Relaxed structures from a DFT study of Al(N(CH3)2)3Cl adsorbed on Al-terminated θ-CuAl2(001)

They can include metastable forms and reference structures, such as a clean host or a free molecule. Learned potentials proposed many of the starting structures, and made any amorphous part.

A slab (Al81C6ClCu30H18N3), relaxed in rev-vdW-DF2 with the first 60 atoms held:
139
Lattice="13.5152 0 0 0 13.5152 0 0 0 25" pbc="T T F"
Al 2.275 0.068 6
Al 5.474 0.428 6
Al 13.447 2.275 6
Al 3.131 2.635 6
Al 7.681 2.771 6
Al 10.88 3.131 6
Al 5.338 4.978 6
Al 8.537 5.338 6
Al 13.087 5.474 6
Al 2.771 5.834 6
Al 10.744 7.681 6
Al 0.428 8.041 6
Al 4.978 8.177 6
Al 8.177 8.537 6
Al 2.635 10.384 6
Al 5.834 10.744 6
Al 10.384 10.88 6
Al 0.068 11.24 6
Al 8.041 13.087 6
Al 11.24 13.447 6
Cu 0 0 7.218
Cu 9.461 1.352 7.218
Cu 5.406 2.703 7.218
Cu 1.352 4.055 7.218
Cu 10.812 5.406 7.218
Cu 6.758 6.758 7.218
Cu 2.703 8.109 7.218
Cu 12.164 9.461 7.218
Cu 8.109 10.812 7.218
Cu 4.055 12.164 7.218
Al 3.987 0.924 8.435
Al 7.186 1.284 8.435
Al 11.736 1.419 8.435
Al 1.419 1.779 8.435
Al 9.393 3.627 8.435
Al 12.591 3.987 8.435
Al 3.627 4.122 8.435
Al 6.826 4.482 8.435
Al 1.284 6.33 8.435
Al 4.482 6.69 8.435
Al 9.033 6.826 8.435
Al 12.232 7.186 8.435
Al 6.69 9.033 8.435
Al 9.889 9.393 8.435
Al 0.924 9.529 8.435
Al 4.122 9.889 8.435
Al 12.096 11.736 8.435
Al 1.779 12.096 8.435
Al 6.33 12.232 8.435
Al 9.529 12.591 8.435
Cu 0 0 9.653
Cu 9.461 1.352 9.653
Cu 5.406 2.703 9.653
Cu 1.352 4.055 9.653
Cu 10.812 5.406 9.653
Cu 6.758 6.758 9.653
Cu 2.703 8.109 9.653
Cu 12.164 9.461 9.653
Cu 8.109 10.812 9.653
Cu 4.055 12.164 9.653
Al 2.308 0.089 10.786
Al 13.454 2.272 10.832
Al 3.145 2.602 10.791
Al 10.915 3.113 10.787
Al 5.312 4.972 10.795
Al 8.529 5.277 10.775
Al 13.101 5.488 10.807
Al 2.787 5.826 10.798
Al 10.733 7.688 10.809
Al 0.418 8.026 10.809
Al 4.999 8.235 10.775
Al 8.206 8.534 10.79
Al 2.612 10.406 10.793
Al 10.387 10.898 10.804
Al 0.076 11.236 10.808
Al 7.961 13.114 10.8
Al 11.232 13.43 10.796
Al 5.46 0.432 10.876
Al 7.657 2.712 10.862
Al 5.849 10.809 10.864
Cu 0.008 0.007 12.117
Cu 9.434 1.351 12.12
Cu 1.356 4.034 12.121
Cu 10.829 5.415 12.11
Cu 6.758 6.755 12.096
Cu 2.691 8.101 12.109
Cu 12.161 9.466 12.127
Cu 8.089 10.828 12.123
Cu 5.428 2.654 12.194
Cu 4.103 12.193 12.19
Al 1.643 1.702 12.986
Al 9.387 3.652 13.033
Al 3.643 4.175 13.034
Al 6.907 4.487 12.999
Al 6.65 9.023 13.031
Al 4.165 9.846 13.004
Al 1.772 12.055 13.032
Al 9.558 12.587 13.005
Al 11.737 1.448 13.071
Al 12.577 3.93 13.071
Al 1.257 6.317 13.082
Al 4.475 6.662 13.059
Al 9.041 6.853 13.059
Al 12.293 7.173 13.074
Al 9.867 9.348 13.066
Al 0.939 9.578 13.074
Al 12.047 11.762 13.08
Al 4.163 0.863 13.411
Al 7.26 1.322 13.383
Al 6.366 12.161 13.381
N 7.409 1.552 15.448
N 6.371 11.889 15.447
H 8.516 11.976 15.439
H 9.116 0.25 15.467
N 4.262 0.819 15.465
H 4.51 2.947 15.53
H 3.241 12.45 15.493
H 6.292 3.377 15.552
H 4.407 11.041 15.592
H 9.479 1.96 15.712
H 7.836 10.366 15.69
H 2.22 0.344 15.822
H 2.864 2.374 15.84
Al 6.051 0.237 15.949
H 8.015 3.537 15.907
H 5.731 9.918 15.915
C 7.702 11.433 15.936
C 8.755 1.164 15.954
C 3.93 2.161 16.025
C 7.136 2.888 16.05
C 3.215 13.418 16.005
C 5.39 10.954 16.067
H 8.739 1.012 17.047
H 7.79 11.565 17.027
H 4.117 2.193 17.112
H 6.929 2.801 17.13
H 3.342 13.267 17.09
H 5.295 11.143 17.15
Cl 6.088 0.224 18.12

A slab (Al81C6ClCu30H18N3), relaxed in rev-vdW-DF2 with the first 60 atoms held:
139
Lattice="13.5152 0 0 0 13.5152 0 0 0 25" pbc="T T F"
Al 2.275 0.068 6
Al 5.474 0.428 6
Al 13.447 2.275 6
Al 3.131 2.635 6
Al 7.681 2.771 6
Al 10.88 3.131 6
Al 5.338 4.978 6
Al 8.537 5.338 6
Al 13.087 5.474 6
Al 2.771 5.834 6
Al 10.744 7.681 6
Al 0.428 8.041 6
Al 4.978 8.177 6
Al 8.177 8.537 6
Al 2.635 10.384 6
Al 5.834 10.744 6
Al 10.384 10.88 6
Al 0.068 11.24 6
Al 8.041 13.087 6
Al 11.24 13.447 6
Cu 0 0 7.218
Cu 9.461 1.352 7.218
Cu 5.406 2.703 7.218
Cu 1.352 4.055 7.218
Cu 10.812 5.406 7.218
Cu 6.758 6.758 7.218
Cu 2.703 8.109 7.218
Cu 12.164 9.461 7.218
Cu 8.109 10.812 7.218
Cu 4.055 12.164 7.218
Al 3.987 0.924 8.435
Al 7.186 1.284 8.435
Al 11.736 1.419 8.435
Al 1.419 1.779 8.435
Al 9.393 3.627 8.435
Al 12.591 3.987 8.435
Al 3.627 4.122 8.435
Al 6.826 4.482 8.435
Al 1.284 6.33 8.435
Al 4.482 6.69 8.435
Al 9.033 6.826 8.435
Al 12.232 7.186 8.435
Al 6.69 9.033 8.435
Al 9.889 9.393 8.435
Al 0.924 9.529 8.435
Al 4.122 9.889 8.435
Al 12.096 11.736 8.435
Al 1.779 12.096 8.435
Al 6.33 12.232 8.435
Al 9.529 12.591 8.435
Cu 0 0 9.653
Cu 9.461 1.352 9.653
Cu 5.406 2.703 9.653
Cu 1.352 4.055 9.653
Cu 10.812 5.406 9.653
Cu 6.758 6.758 9.653
Cu 2.703 8.109 9.653
Cu 12.164 9.461 9.653
Cu 8.109 10.812 9.653
Cu 4.055 12.164 9.653
Al 5.512 0.435 10.741
Al 10.929 3.088 10.747
Al 2.266 0.087 10.814
Al 13.445 2.262 10.767
Al 3.126 2.618 10.818
Al 7.674 2.713 10.847
Al 5.308 4.979 10.799
Al 8.522 5.283 10.768
Al 13.098 5.478 10.835
Al 2.779 5.829 10.81
Al 10.726 7.687 10.796
Al 0.416 8.025 10.804
Al 4.975 8.202 10.797
Al 8.191 8.532 10.803
Al 2.606 10.4 10.801
Al 5.819 10.742 10.838
Al 10.38 10.946 10.77
Al 0.067 11.253 10.83
Al 8.06 13.091 10.791
Al 11.228 13.486 10.833
Cu 1.344 4.053 12.128
Cu 10.855 5.395 12.112
Cu 6.758 6.761 12.11
Cu 2.692 8.113 12.116
Cu 12.152 9.482 12.119
Cu 8.06 10.821 12.117
Cu 4.064 12.179 12.129
Cu 13.446 0.03 12.175
Cu 9.439 1.283 12.182
Cu 5.444 2.67 12.177
Al 9.378 3.648 12.933
Al 6.399 12.611 12.909
Al 12.526 3.684 12.95
Al 6.891 4.496 13.012
Al 9.846 9.339 13.016
Al 11.86 11.806 12.956
Al 3.909 0.945 13.057
Al 1.41 1.779 13.102
Al 3.636 4.158 13.08
Al 1.229 6.35 13.079
Al 4.464 6.652 13.071
Al 9.057 6.832 13.059
Al 12.264 7.199 13.086
Al 6.606 9.035 13.06
Al 0.933 9.59 13.071
Al 4.131 9.887 13.087
Al 1.764 12.081 13.085
Al 9.303 12.498 13.378
Al 11.531 1.224 13.482
Al 7.36 1.586 13.516
H 6.93 12.214 15.391
N 9.071 12.315 15.438
N 11.115 1.268 15.532
H 10.628 3.36 15.468
N 7.707 1.722 15.559
H 8.733 3.611 15.64
H 7.746 10.661 15.601
H 11.099 11.638 15.642
H 6.098 0.306 15.77
H 9.873 10.37 15.752
H 12.318 13.019 15.775
H 12.295 3.003 15.932
H 6.994 3.699 15.931
C 7.778 11.726 15.886
Al 9.303 0.632 15.991
C 11.252 2.665 16.046
C 10.101 11.414 16.031
H 13.157 1.031 16.076
H 5.671 1.988 16.114
C 7.897 3.094 16.121
C 12.201 0.498 16.219
C 6.461 1.228 16.234
H 7.665 11.809 16.98
H 10.976 2.717 17.114
H 10.102 11.492 17.131
H 8.066 3.043 17.21
H 12.007 0.404 17.299
H 6.633 1.062 17.309
Cl 9.3 0.604 18.163
